Relaxed point defects in Cu2Al2TeS3 (C2)

Each is one defect in a periodic cell, named by the atoms that it adds and removes. Nearby atoms may have rearranged, and its site needn't be the most stable one. Unless it was free, the lattice is the bulk crystal's, which may come from another functional.

S in place of one Al atom (Al11Cu12S19Te6, charge +1, atomic moments summing to 1.5 μB), loosely relaxed in r2SCAN:
48
Lattice="3.6224 -8.2152 4.9289 3.6224 8.2152 4.9289 -4.8316 0 9.8501" pbc="T T T"
S 1.215 -3.935 3.619
S 1.353 1.275 3.88
Cu -0.371 -0.069 4.219
Te 3.592 4.18 4.892
Te 3.591 -6.682 5.029
Cu 1.554 -2.609 5.501
Cu 1.639 2.659 5.622
S -0.087 -1.195 6.238
Al 4.236 5.706 6.846
S 3.748 -5.057 6.931
Al 4.278 0.215 6.924
S 2.116 -3.85 7.304
S 2.438 1.468 7.428
S 2.411 6.949 7.372
Al 0.571 5.715 7.831
Al 0.415 -5.278 7.906
Al 0.58 0.246 7.884
S -1.281 -3.96 8.606
S 4.871 -1.263 8.57
S -1.146 1.571 8.575
Cu 3.143 -2.763 9.089
Cu 3.218 2.745 9.17
Cu -2.802 0.088 9.266
Te 1.259 -6.749 9.821
Te 1.188 -1.307 9.841
Te 1.269 4.245 9.859
Cu -0.811 -2.762 10.545
Cu 5.282 -0.019 10.499
Cu -0.642 2.725 10.554
S -2.053 4.385 10.971
S 3.608 -3.96 11.091
S -2.436 -1.231 11.142
S 3.593 1.511 11.105
Al 1.848 -5.226 11.804
Al 1.855 0.214 11.797
Al 1.789 5.764 11.899
S 0.018 -3.978 12.315
S 0.03 1.434 12.333
S 0.022 7.098 12.398
Al -1.832 -5.197 12.802
Al -1.766 5.727 12.75
Al -1.787 0.148 12.853
S 2.49 -1.174 13.48
Cu 0.905 -2.749 14.084
Cu 0.74 2.682 14.137
Te -1.113 -1.365 14.818
Cu 2.892 0.029 15.456
S 1.209 1.513 16.109

S in place of one Al atom (Al11Cu12S19Te6, charge +2, atomic moments summing to 0.8 μB), loosely relaxed in r2SCAN:
48
Lattice="3.6224 -8.2152 4.9289 3.6224 8.2152 4.9289 -4.8316 0 9.8501" pbc="T T T"
S 1.206 -3.937 3.629
S 1.32 1.273 3.877
Cu -0.4 -0.067 4.248
Te 3.617 -6.681 5.045
Cu 1.584 -2.647 5.533
Cu 1.638 2.656 5.607
S -0.063 -1.23 6.233
Al 4.224 5.697 6.848
S 3.857 -5.035 6.934
Al 4.284 0.236 6.936
S 2.188 -3.879 7.329
S 2.431 1.477 7.425
S 2.409 6.952 7.383
Al 0.562 5.724 7.837
Al 0.43 -5.292 7.893
Al 0.586 0.234 7.881
S -1.254 -3.967 8.613
S 4.882 -1.243 8.577
S -1.15 1.556 8.56
Cu 3.167 -2.754 9.107
Cu 3.204 2.746 9.171
Cu -2.806 0.077 9.259
Te 1.243 -6.758 9.83
Te 1.194 -1.314 9.838
Te 1.236 4.228 9.861
Cu -0.805 -2.759 10.549
Cu 5.287 -0.003 10.512
Cu -0.682 2.72 10.531
S -2.085 4.395 10.948
S 3.624 -3.959 11.094
S -2.446 -1.245 11.132
S 3.589 1.513 11.096
Al 1.858 -5.225 11.803
Al 1.84 0.225 11.792
Al 1.795 5.744 11.9
S 0.02 -3.977 12.315
S 0.011 1.454 12.326
S 0.03 7.088 12.39
Al -1.836 -5.189 12.809
Al -1.804 0.162 12.811
Al -1.769 5.738 12.75
S 2.469 -1.166 13.481
Cu 0.86 -2.723 14.085
Cu 0.752 2.691 14.132
Te -1.24 4.171 14.728
Te -1.145 -1.328 14.813
Cu 2.88 0.015 15.458
S 1.215 1.521 16.111

Te in place of one Cu atom (Al12Cu11S18Te7, charge +3), loosely relaxed in r2SCAN:
48
Lattice="3.6224 -8.2152 4.9289 3.6224 8.2152 4.9289 -4.8316 0 9.8501" pbc="T T T"
S 1.568 1.941 3.291
S 1.195 -3.974 3.611
Te 0.217 0.312 4.702
Te 3.454 -1.209 4.833
Te 3.587 4.148 4.926
Cu 1.558 -2.791 5.592
Cu 1.635 2.528 5.564
Al 4.193 -4.999 6.599
S -0.066 -1.427 6.593
Al 4.255 0.201 6.872
Al 4.202 5.702 6.895
S 2.332 6.901 7.281
S 2.39 -3.931 7.408
S 2.436 1.462 7.447
Al 0.597 -5.244 7.821
Al 0.539 5.69 7.857
Al 0.596 0.243 8.08
S 4.797 -1.22 8.568
S -1.204 1.522 8.624
S -1.185 -4.064 8.667
Cu 3.194 -2.76 9.217
Cu -2.857 0.027 9.182
Cu 3.164 2.748 9.185
Te 1.213 -6.802 9.904
Te 1.192 4.199 9.858
Te 1.24 -1.309 9.96
Cu -0.797 -2.73 10.512
Cu 5.237 -0.011 10.528
Cu -0.845 2.811 10.54
S 3.619 -4.025 11.12
S -2.48 -1.249 11.063
S 3.622 1.536 11.11
Al 1.853 -5.221 11.907
Al 1.888 0.266 11.856
Al 1.679 5.563 11.964
S -0.032 -4.002 12.27
S 0.063 1.542 12.26
S -0.048 6.93 12.405
Al -1.74 0.265 12.586
Al -1.876 -5.26 12.742
Al -1.922 5.715 12.8
S 2.438 -1.195 13.517
Cu 0.692 -2.642 13.954
Cu 0.736 2.704 14.125
Te -1.248 -6.751 14.721
Cu 2.85 -0.108 15.508
S 1.174 -3.771 15.9
S 1.208 1.456 16.006

Te in place of one Cu atom (Al12Cu11S18Te7, charge +1, atomic moments summing to 1.4 μB), loosely relaxed in r2SCAN:
48
Lattice="3.6224 -8.2152 4.9289 3.6224 8.2152 4.9289 -4.8316 0 9.8501" pbc="T T T"
S 1.262 -4.009 3.608
S 1.327 1.726 3.592
Te -0.388 -0.93 4.217
Cu 1.683 -2.799 5.565
Cu 1.653 2.805 5.596
S 0.097 -1.413 6.709
Al 4.305 -5.146 6.852
Al 4.227 0.25 6.859
Al 4.254 5.732 6.905
S 2.16 6.883 6.861
S 2.439 -3.971 7.391
S 2.412 1.526 7.371
Al 0.461 5.714 7.813
Al 0.618 -5.219 7.901
Al 0.63 0.344 8.079
S 4.803 -1.213 8.499
S -1.185 1.577 8.634
S -1.173 -4.031 8.685
Cu 3.203 2.75 9.146
Cu 3.169 -2.727 9.174
Cu -2.826 0.015 9.196
Te 1.272 4.299 9.836
Te 1.215 -6.782 9.873
Te 1.241 -1.25 9.975
Cu 5.114 0.236 10.271
Cu -0.737 2.85 10.531
Cu -0.798 -2.692 10.558
S 3.552 -3.985 11.111
S -2.448 -1.182 11.135
S 3.543 1.613 11.156
Al 1.833 -5.25 11.846
Al 1.837 0.299 11.907
Al 1.789 5.643 12.007
S 0.001 -3.985 12.293
S -0.007 1.553 12.284
S 0.014 6.988 12.353
Al -1.808 -5.268 12.765
Al -1.866 0.332 12.76
Al -1.835 5.75 12.814
S 2.422 -1.179 13.547
Cu 0.747 -2.704 14.049
Cu 0.778 2.684 14.104
Te -1.25 -1.235 14.709
Te -1.18 -6.722 14.773
Te -1.161 4.199 14.762
Cu 2.856 0.003 15.495
S 1.214 -3.848 16.009
S 1.188 1.488 16.05

Te in place of one Cu atom (Al12Cu11S18Te7, charge +2, atomic moments summing to 0.8 μB), loosely relaxed in r2SCAN:
48
Lattice="3.6224 -8.2152 4.9289 3.6224 8.2152 4.9289 -4.8316 0 9.8501" pbc="T T T"
S 1.589 1.948 3.306
S 1.207 -3.944 3.605
Te 3.451 -1.197 4.847
Te 0.251 0.326 4.759
Te 3.601 4.162 4.934
Cu 1.572 -2.813 5.602
Cu 1.618 2.594 5.631
Al 4.207 -5.036 6.607
S -0.049 -1.449 6.613
Al 4.258 0.213 6.878
Al 4.171 5.739 6.898
S 2.296 6.923 7.275
S 2.406 -3.955 7.406
S 2.464 1.475 7.482
Al 0.607 -5.253 7.821
Al 0.535 5.698 7.858
Al 0.609 0.252 8.063
S 4.798 -1.242 8.541
S -1.205 1.514 8.604
S -1.179 -4.082 8.654
Cu 3.184 -2.757 9.211
Cu -2.861 0.016 9.166
Cu 3.211 2.765 9.211
Te 1.203 4.199 9.846
Te 1.212 -6.813 9.904
Te 1.227 -1.313 9.957
Cu -0.822 -2.731 10.51
Cu 5.221 -0.022 10.475
Cu -0.83 2.808 10.511
S 3.592 -4.012 11.129
S -2.493 -1.233 11.073
S 3.629 1.525 11.12
Al 1.884 0.263 11.846
Al 1.835 -5.228 11.896
Al 1.691 5.552 11.952
S 0.062 1.539 12.245
S -0.042 -3.999 12.267
S -0.043 6.916 12.383
Al -1.749 0.278 12.592
Al -1.884 -5.25 12.745
Al -1.912 5.697 12.796
S 2.42 -1.198 13.513
Cu 0.681 -2.65 13.963
Cu 0.738 2.688 14.112
Te -1.256 -6.762 14.711
Cu 2.837 -0.104 15.5
S 1.172 -3.791 15.898
S 1.203 1.462 16.012

Cu in place of one S atom (Al12Cu13S17Te6, charge +1), relaxed in r2SCAN:
48
Lattice="3.6224 -8.2152 4.9289 3.6224 8.2152 4.9289 -4.8316 0 9.8501" pbc="T T T"
S 1.192 -4.018 3.591
S 1.219 1.513 3.651
Cu -0.434 -0.017 4.233
Te 3.605 -6.704 5.004
Te 3.6 -1.363 4.96
Cu 1.393 -2.577 5.319
Cu 1.663 2.688 5.599
S -0.098 -1.198 6.219
Al 4.256 0.241 6.886
Al 4.24 5.683 6.857
Al 4.17 -5.126 6.998
Cu 2.424 -3.434 7.395
S 2.416 1.461 7.388
S 2.417 6.928 7.389
Al 0.67 -5.12 7.762
Al 0.576 0.24 7.885
Al 0.591 5.687 7.919
S -1.189 -3.986 8.564
S 4.929 -1.194 8.553
S -1.197 1.496 8.575
Cu -2.879 0.013 9.201
Cu 3.167 2.684 9.179
Cu 3.432 -2.549 9.478
Te 1.231 -6.696 9.759
Te 1.217 -1.356 9.813
Te 1.192 4.16 9.887
Cu -0.812 -2.785 10.523
Cu 5.268 -0.022 10.545
Cu -0.795 2.693 10.565
S -2.443 -1.247 11.12
S 3.614 1.508 11.122
S 3.642 -4.012 11.184
Al 1.826 -5.274 11.819
Al 1.874 0.2 11.82
Al 1.789 5.691 11.86
S -0.001 -4.013 12.309
S -0.001 1.402 12.311
S 0.002 7.01 12.311
Al -1.823 -5.277 12.803
Al -1.876 0.2 12.801
Al -1.787 5.695 12.767
S 2.441 -1.244 13.503
Cu 0.799 -2.777 14.095
Cu 0.79 2.69 14.061
Te -1.194 4.163 14.736
Cu 2.886 0.017 15.419
S 1.199 1.495 16.045
S 1.191 -3.976 16.056

Cu in place of one S atom (Al12Cu13S17Te6, charge -1), loosely relaxed in r2SCAN:
48
Lattice="3.6224 -8.2152 4.9289 3.6224 8.2152 4.9289 -4.8316 0 9.8501" pbc="T T T"
S 1.212 -3.98 3.519
S 1.312 1.448 3.687
Cu -0.504 0.117 4.184
Te 3.465 -1.477 5.106
Te 3.655 -6.505 5.159
Cu 1.634 2.718 5.605
Cu 0.765 -3.23 5.684
S -0.177 -1.1 6.15
Al 4.247 5.714 6.829
Al 4.259 0.2 6.913
Al 4.39 -4.907 7.269
Cu 2.408 -3.575 7.299
S 2.425 1.475 7.395
S 2.424 6.958 7.385
Al 0.443 -4.919 7.512
Al 0.585 0.206 7.867
Al 0.597 5.714 7.931
S 5 -1.113 8.631
S -1.165 1.518 8.556
Cu 3.909 -3.173 9.043
Cu 3.21 2.722 9.194
Cu -2.919 0.13 9.257
Te 1.186 -6.511 9.617
Te 1.357 -1.479 9.679
Te 1.255 4.218 9.911
Cu -0.749 -2.745 10.493
Cu 5.345 0.115 10.586
Cu -0.68 2.638 10.563
S -2.421 -1.235 11.113
S 3.522 1.431 11.099
S -2.232 4.273 11.104
S 3.63 -3.97 11.227
Al 1.836 0.072 11.732
Al 1.829 -5.265 11.778
Al 1.781 5.788 11.903
S 0.007 -4.001 12.313
S 0.002 1.299 12.32
S 0.002 7.126 12.319
Al -1.776 5.786 12.74
Al -1.811 -5.27 12.844
Al -1.84 0.077 12.9
S 2.427 -1.245 13.511
S 2.238 4.267 13.53
Cu 0.74 -2.74 14.14
Cu 0.689 2.631 14.081
Te -1.244 4.21 14.72
Cu 2.935 0.115 15.365
S 1.184 1.502 16.074

Cu in place of one S atom (Al12Cu13S17Te6, charge -3), loosely relaxed in r2SCAN:
48
Lattice="3.6224 -8.2152 4.9289 3.6224 8.2152 4.9289 -4.8316 0 9.8501" pbc="T T T"
S 1.3 -3.929 3.597
Cu 0.159 -0.887 4.067
Cu 0.668 1.438 4.218
Te 3.678 -6.678 5.01
Te 3.634 4.185 4.969
Cu 1.671 -2.688 5.542
Cu 1.583 2.923 5.815
S -0.07 -1.388 6.297
Al 0.625 0.835 6.707
Al 4.378 0.262 6.917
Al 4.304 5.823 6.905
Al 4.315 -5.308 7.287
S 2.381 -3.936 7.344
S 2.284 6.865 7.317
S 2.708 1.548 7.571
Al 0.6 -5.208 7.871
Al 0.456 5.74 7.939
S -1.064 1.54 8.356
S -1.217 -4.05 8.635
S 4.92 -1.224 8.579
Cu 3.085 -2.626 9.139
Cu -2.773 0.123 9.118
Cu 3.299 2.84 9.349
Te 1.473 -6.771 9.717
Te 1.169 -1.08 9.702
Te 1.155 4.163 9.882
Cu -0.649 -2.664 10.476
Cu 5.279 0.073 10.529
Cu -0.812 2.618 10.533
S -2.389 -1.218 11.033
S 3.506 -3.785 11.148
S 3.548 1.507 11.223
Al 1.834 -5.202 11.756
Al 1.643 0.23 11.799
Al 1.796 5.63 11.911
S 0.016 -3.964 12.286
S 0.014 6.966 12.334
S -0.237 1.371 12.367
Al -1.776 -5.249 12.827
Al -1.814 5.675 12.808
Al -2.522 0.113 12.983
S 2.391 -1.139 13.546
Cu 0.71 2.619 14.033
Cu 0.806 -2.764 14.13
Te -1.129 -1.248 14.808
Cu 3.029 0.052 15.427
S 1.329 1.525 16.048
S 1.175 -3.981 16.096

Cu in place of one S atom (Al12Cu13S17Te6, charge -2, atomic moments summing to 0.4 μB), loosely relaxed in r2SCAN:
48
Lattice="3.6224 -8.2152 4.9289 3.6224 8.2152 4.9289 -4.8316 0 9.8501" pbc="T T T"
S 1.242 -3.956 3.554
S 1.321 1.464 3.685
Cu -0.501 0.136 4.178
Te 3.608 4.197 4.923
Te 3.488 -1.465 5.113
Te 3.674 -6.512 5.162
Cu 1.632 2.726 5.621
Cu 0.65 -3.254 5.723
S -0.176 -1.06 6.137
Al 4.272 0.221 6.929
Al 4.265 5.723 6.857
Al 4.439 -4.856 7.287
Cu 2.41 -3.609 7.258
S 2.429 1.482 7.402
S 2.422 6.962 7.386
Al 0.404 -4.876 7.506
Al 0.579 0.224 7.85
Al 0.577 5.72 7.898
S -1.184 1.507 8.544
S 5.01 -1.072 8.641
Cu 3.982 -3.18 8.987
Cu -2.948 0.095 9.21
Cu 3.208 2.747 9.193
Te 1.164 -6.521 9.622
Te 1.34 -1.458 9.679
Te 1.218 4.204 9.856
Cu -0.757 -2.732 10.511
Cu -0.682 2.617 10.536
Cu 5.342 0.135 10.595
S -2.422 -1.213 11.119
S 3.512 1.449 11.104
S -2.206 4.265 11.055
S 3.602 -3.956 11.189
Al 1.83 0.087 11.724
Al 1.822 -5.275 11.768
Al 1.852 5.707 11.874
S 0.008 -4.001 12.314
S -0.001 1.319 12.323
S 0.01 7.019 12.319
Al -1.831 5.714 12.766
Al -1.804 -5.277 12.858
Al -1.836 0.089 12.913
S 2.432 -1.223 13.503
S 2.215 4.25 13.583
Cu 0.755 -2.727 14.121
Cu 0.683 2.616 14.111
Cu 2.962 0.078 15.417
S 1.204 1.497 16.087

Cu in place of one S atom (Al12Cu13S17Te6, charge -4, atomic moments summing to 0.5 μB), loosely relaxed in r2SCAN:
48
Lattice="3.6224 -8.2152 4.9289 3.6224 8.2152 4.9289 -4.8316 0 9.8501" pbc="T T T"
Al 0.732 -2.291 2.139
Al 2.234 0.055 3.119
S 1.326 -4.038 3.597
Cu 0.167 -0.919 4.064
Cu 0.65 1.453 4.235
Te 3.663 4.254 5.05
Cu 1.631 -2.699 5.487
Cu 1.59 2.97 5.787
S -0.085 -1.373 6.309
Al 0.627 0.85 6.656
Al 4.372 0.247 6.883
S 2.342 -3.916 7.313
S 2.19 6.905 7.289
Al 4.309 -5.26 7.369
S 2.695 1.521 7.551
Al 0.592 -5.197 7.867
Al 0.42 5.769 7.915
S -1.04 1.539 8.352
S -1.215 -4.033 8.635
S 4.92 -1.222 8.556
Cu 3.096 -2.64 9.109
Cu -2.737 0.111 9.108
Cu 3.276 2.809 9.336
Te 1.462 -6.773 9.702
Te 1.196 -1.079 9.71
Te 1.159 4.185 9.856
Cu -0.61 -2.676 10.483
Cu 5.277 0.096 10.489
Cu -0.79 2.63 10.532
S -2.342 -1.226 10.996
S 3.475 -3.781 11.146
S 3.553 1.518 11.22
Al 1.832 -5.217 11.754
Al 1.662 0.246 11.802
Al 1.794 5.635 11.904
S 0.013 -3.995 12.293
S 0.01 6.964 12.329
S -0.179 1.401 12.369
Al -1.756 -5.32 12.844
Al -1.802 5.662 12.843
S 2.349 -1.151 13.555
Cu 0.783 -2.795 14.146
Cu 0.696 2.656 14.06
Te -1.148 -1.265 14.793
Te -1.106 -6.698 14.895
Cu 3.037 0.033 15.411
S 1.339 1.499 16.037
S 1.188 -3.981 16.122

Cu in place of one Te atom (Al12Cu13S18Te5, charge -1), loosely relaxed in r2SCAN:
48
Lattice="3.6224 -8.2152 4.9289 3.6224 8.2152 4.9289 -4.8316 0 9.8501" pbc="T T T"
S 1.19 -3.754 3.589
S 1.232 1.588 3.732
Cu -0.444 0.06 4.221
Cu 3.115 -6.649 4.897
Te 3.595 4.23 4.94
Te 3.611 -1.215 4.998
Cu 1.607 -2.694 5.643
Cu 1.615 2.769 5.732
S -0.057 -1.149 6.218
Al 4.369 -5.534 6.654
Al 4.209 5.846 6.86
Al 4.329 0.349 6.968
S 2.471 -4.139 7.247
S 2.347 7.084 7.328
S 2.446 1.534 7.511
Al 0.57 -5.184 7.891
Al 0.55 0.297 7.901
Al 0.558 5.727 7.906
S 4.82 -1.305 8.517
S -1.193 -3.877 8.556
S -1.271 1.571 8.584
Cu 3.128 -2.842 9.058
Cu 4.374 2.004 9.112
Te 1.177 -1.307 9.839
Te 1.316 4.219 9.823
Te 1.179 -6.701 9.872
Cu -3.035 0.948 10.044
Cu 5.009 -0.099 10.448
Cu -0.765 2.813 10.496
Cu -0.862 -2.683 10.597
S 3.526 -3.923 11.148
S -2.496 -1.057 11.121
S 3.497 1.522 11.242
Al 1.756 5.788 11.806
Al 1.738 -5.177 11.87
Al 1.758 0.199 11.857
S -0.05 1.499 12.278
S -0.17 -4.044 12.374
S -0.062 7.025 12.37
Al -1.828 5.689 12.749
Al -2.088 -5.338 12.803
Al -1.886 0.282 12.882
S 2.384 -1.245 13.512
Cu 0.762 2.809 13.987
Cu 0.692 -2.751 14.08
Cu 2.846 -0.027 15.455
S 1.197 1.556 15.884
S 1.174 -3.951 16.02

Cu in place of one Te atom (Al12Cu13S18Te5, charge -3), loosely relaxed in r2SCAN:
48
Lattice="3.6224 -8.2152 4.9289 3.6224 8.2152 4.9289 -4.8316 0 9.8501" pbc="T T T"
S 1.295 -3.899 3.661
S 1.211 1.573 3.785
Cu -0.499 0.024 4.297
Te 3.615 -1.226 5.038
Te 3.573 4.244 4.985
Cu 3.045 -6.563 5.175
Cu 1.615 -2.722 5.658
Cu 1.62 2.762 5.737
S -0.075 -1.202 6.24
Al 4.33 -5.399 6.76
Al 4.364 0.352 7.012
Al 4.226 5.738 6.983
Al 1.668 -6.148 7.157
S 2.537 -4.011 7.35
S 2.317 6.952 7.415
S 2.45 1.513 7.499
Al 0.562 0.272 7.86
Al 0.513 5.683 7.965
S -1.209 1.672 8.416
S -1.305 -3.867 8.606
S 4.847 -1.252 8.594
Cu 3.118 -2.709 9.138
Cu 4.387 2.025 9.15
Cu -3.178 1.901 9.525
Te 1.119 -6.674 9.705
Te 1.054 -1.299 9.844
Te 1.281 4.208 9.881
Cu -1.065 -2.643 10.518
Cu -0.818 2.803 10.471
Cu 5.027 -0.017 10.584
S 3.563 -3.875 11.113
S -2.626 -1.078 11.2
S 3.241 1.51 11.2
Al 1.761 -5.136 11.666
Al 1.638 0.157 11.886
Al 1.726 5.731 11.94
S -0.11 -3.992 12.254
S -0.162 1.468 12.302
S -0.063 7.086 12.333
Al -1.792 5.77 12.831
Al -1.817 -5.503 12.935
Al -1.963 0.228 12.91
S 2.322 -1.289 13.52
Cu 0.723 2.797 13.983
Cu 0.652 -2.858 14.106
Cu 2.813 -0.016 15.4
S 1.194 1.569 15.916
S 1.215 -3.898 16.115

Cu in place of one Te atom (Al12Cu13S18Te5, charge -2, atomic moments summing to 0.5 μB), loosely relaxed in r2SCAN:
48
Lattice="3.6224 -8.2152 4.9289 3.6224 8.2152 4.9289 -4.8316 0 9.8501" pbc="T T T"
S 1.26 -3.798 3.583
S 1.206 1.571 3.747
Cu -0.457 0.033 4.224
Cu 3.144 -6.687 4.839
Te 3.602 4.224 4.943
Te 3.627 -1.172 5.056
Cu 1.621 -2.69 5.62
Cu 1.616 2.763 5.718
S -0.066 -1.166 6.215
Al 4.255 -5.617 6.639
Al 4.22 5.815 6.889
Al 4.396 0.397 7.079
S 2.43 -4.133 7.256
S 2.341 7.027 7.363
S 2.442 1.55 7.501
Al 0.538 -5.191 7.881
Al 0.565 0.318 7.867
Al 0.547 5.715 7.913
S -1.257 1.578 8.538
S -1.215 -3.87 8.555
S 4.824 -1.332 8.567
Cu 3.111 -2.839 9.046
Cu 4.419 1.999 9.118
Te 1.182 -1.261 9.818
Te 1.29 4.193 9.834
Te 1.176 -6.697 9.864
Cu -3.004 0.986 10.02
Cu -0.867 -2.617 10.536
Cu 5.098 -0.016 10.511
Cu -0.824 2.793 10.489
S 3.544 -3.911 11.128
S -2.515 -1.045 11.128
S 3.445 1.524 11.262
Al 1.755 -5.148 11.84
Al 1.742 5.778 11.798
Al 1.737 0.205 11.875
S -0.094 -3.931 12.284
S -0.089 1.49 12.279
S -0.09 6.988 12.351
Al -1.87 5.658 12.745
Al -1.901 -5.353 12.817
Al -1.909 0.27 12.908
S 2.379 -1.248 13.518
Cu 0.754 2.797 13.978
Cu 0.674 -2.748 14.111
Cu 2.837 -0.02 15.46
S 1.213 1.577 15.872
S 1.107 -3.994 16.035

Cu in place of one Te atom (Al12Cu13S18Te5, charge -4, atomic moments summing to 0.5 μB), loosely relaxed in r2SCAN:
48
Lattice="3.6224 -8.2152 4.9289 3.6224 8.2152 4.9289 -4.8316 0 9.8501" pbc="T T T"
S 1.332 -3.899 3.697
S 1.208 1.561 3.77
Cu -0.5 0.015 4.292
Te 3.576 4.23 4.995
Te 3.648 -1.138 5.138
Cu 3.078 -6.61 5.197
Cu 1.673 -2.695 5.655
Cu 1.563 2.781 5.702
S -0.111 -1.255 6.209
Al 4.42 -5.423 6.72
Al 4.233 5.699 7.019
Al 1.703 -6.159 7.141
Al 4.401 0.534 7.207
S 2.583 -4.039 7.322
S 2.287 1.518 7.448
S 2.32 6.922 7.432
Al 0.479 0.271 7.79
Al 0.5 5.674 7.962
S -1.255 1.673 8.404
S -1.314 -3.861 8.6
S 4.835 -1.279 8.633
Cu 3.099 -2.725 9.111
Cu 4.461 2.046 9.153
Cu -3.188 1.855 9.51
Te 1.13 -6.662 9.688
Te 1.039 -1.283 9.794
Te 1.237 4.168 9.869
Cu -1.043 -2.651 10.523
Cu -0.883 2.742 10.49
Cu 5.026 -0.018 10.602
S 3.528 -3.858 11.104
S -2.624 -1.108 11.24
S 3.25 1.531 11.175
Al 1.738 -5.123 11.668
Al 1.65 0.169 11.833
Al 1.696 5.705 11.916
S -0.104 -3.955 12.271
S -0.161 1.45 12.303
S -0.058 7.09 12.341
Al -1.778 -5.57 12.925
Al -1.952 0.205 12.948
Al -1.801 5.789 12.86
S 2.329 -1.264 13.489
Cu 0.724 2.796 13.978
Cu 0.629 -2.778 14.122
Cu 2.845 -0.032 15.384
S 1.249 1.563 15.872
S 1.243 -3.841 16.119

Cu in place of one Al atom (Al11Cu13S18Te6, charge -2), loosely relaxed in r2SCAN:
48
Lattice="3.6224 -8.2152 4.9289 3.6224 8.2152 4.9289 -4.8316 0 9.8501" pbc="T T T"
S 1.254 -3.937 3.616
S 1.229 1.507 3.69
Cu -0.394 -0.006 4.229
Te 3.592 4.211 4.921
Te 3.633 -6.699 4.98
Cu 1.609 -2.749 5.628
Cu 1.638 2.677 5.62
S -0.046 -1.198 6.223
Al 4.267 0.203 6.901
Al 4.259 5.728 6.88
Cu 4.297 -5.194 6.976
S 2.378 -3.984 7.369
S 2.444 1.47 7.418
S 2.411 6.969 7.373
Al 0.604 -5.168 7.868
Al 0.579 0.249 7.881
Al 0.587 5.716 7.864
S -1.222 -3.953 8.581
S 4.857 -1.245 8.563
S -1.167 1.537 8.58
Cu 3.171 -2.783 9.13
Cu -2.891 0.051 9.168
Cu 3.245 2.74 9.177
Te 1.205 -6.74 9.837
Te 1.25 4.209 9.844
Te 1.212 -1.271 9.862
Cu -0.797 -2.726 10.538
Cu 5.287 0.028 10.49
Cu -0.763 2.774 10.562
S 3.596 -3.96 11.135
S -2.443 -1.189 11.141
S 3.595 1.532 11.158
Al 1.835 -5.242 11.828
Al 1.832 0.263 11.833
Al 1.832 5.727 11.844
S -0.002 -3.998 12.301
S -0.018 1.475 12.322
S 0.007 6.973 12.325
Al -1.845 5.681 12.719
Al -1.817 -5.295 12.851
Al -1.899 0.266 12.865
S 2.457 -1.205 13.482
Cu 0.826 -2.76 14.102
Cu 0.738 2.736 14.097
Te -1.195 -1.31 14.775
Cu 2.847 0.007 15.47
S 1.224 -3.937 16.027
S 1.168 1.521 16.051

Cu in place of one Al atom (Al11Cu13S18Te6, charge -1, atomic moments summing to 0.8 μB), loosely relaxed in r2SCAN:
48
Lattice="3.6224 -8.2152 4.9289 3.6224 8.2152 4.9289 -4.8316 0 9.8501" pbc="T T T"
S 1.238 -3.937 3.63
S 1.234 1.486 3.678
Cu -0.396 -0.007 4.224
Te 3.612 4.2 4.916
Te 3.628 -6.682 5.036
Cu 1.599 -2.721 5.62
Cu 1.643 2.69 5.603
S -0.053 -1.195 6.215
Al 4.264 0.212 6.907
Al 4.261 5.718 6.881
Cu 4.29 -5.153 7.026
S 2.357 -3.992 7.331
S 2.433 1.471 7.407
S 2.415 6.959 7.375
Al 0.577 -5.196 7.869
Al 0.578 0.243 7.875
Al 0.582 5.712 7.86
S -1.22 -3.954 8.58
S 4.873 -1.232 8.578
S -1.171 1.532 8.579
Cu 3.178 -2.791 9.082
Cu -2.901 0.061 9.19
Cu 3.222 2.741 9.169
Te 1.209 -6.746 9.835
Te 1.216 -1.293 9.843
Te 1.239 4.218 9.85
Cu -0.794 -2.731 10.536
Cu 5.29 0.03 10.504
Cu -0.758 2.772 10.546
S 3.597 -3.96 11.119
S -2.438 -1.196 11.141
S 3.585 1.526 11.139
Al 1.837 -5.241 11.824
Al 1.836 0.242 11.826
Al 1.828 5.732 11.847
S 0.001 -3.994 12.312
S -0.005 1.472 12.309
S 0.002 6.994 12.341
Al -1.832 5.678 12.733
Al -1.825 -5.259 12.852
Al -1.872 0.255 12.857
S 2.457 -1.208 13.487
Cu 0.822 -2.754 14.103
Cu 0.758 2.71 14.102
Te -1.191 -1.304 14.782
Cu 2.848 0.008 15.466
S 1.227 -3.94 16.023
S 1.18 1.521 16.085

Al in place of one S atom (Al13Cu12S17Te6, charge +1), loosely relaxed in r2SCAN:
48
Lattice="3.6224 -8.2152 4.9289 3.6224 8.2152 4.9289 -4.8316 0 9.8501" pbc="T T T"
S 1.226 -3.989 3.586
S 1.345 1.425 3.721
Cu -0.492 0.097 4.192
Te 3.592 4.198 4.887
Te 3.632 -6.605 5.112
Te 3.493 -1.512 5.111
Cu 1.656 2.695 5.644
Cu 1.033 -3.139 5.773
S -0.154 -1.14 6.128
Al 4.275 0.231 6.875
Al 4.24 5.686 6.862
Al 4.574 -5.151 7.104
S 2.437 1.459 7.4
S 2.429 6.947 7.404
Al 0.27 -4.976 7.454
Al 2.556 -3.604 7.508
Al 0.57 0.234 7.805
Al 0.614 5.699 7.936
S -1.177 1.517 8.521
S 5.02 -1.108 8.581
Cu -2.894 0.084 9.223
Cu 3.207 2.731 9.166
Cu 3.51 -2.527 9.448
Te 1.241 -6.45 9.541
Te 1.207 -1.45 9.715
Te 1.24 4.178 9.898
Cu -0.831 -2.818 10.516
Cu 5.315 0.022 10.587
Cu -0.689 2.609 10.551
S 3.52 1.402 11.045
S -2.442 -1.257 11.105
S -2.203 4.281 11.099
S 3.659 -3.975 11.202
Al 1.823 -5.244 11.758
Al 1.837 0.087 11.781
Al 1.737 5.804 11.845
S 0.004 -4.003 12.318
S -0.014 1.287 12.318
S -0.007 7.162 12.271
Al -1.812 -5.272 12.826
Al -1.722 5.773 12.761
Al -1.838 0.038 12.88
S 2.446 -1.25 13.514
S 2.193 4.287 13.484
Cu 0.767 -2.743 14.119
Cu 0.668 2.632 14.056
Cu 2.959 0.158 15.313
S 1.202 1.519 16.042
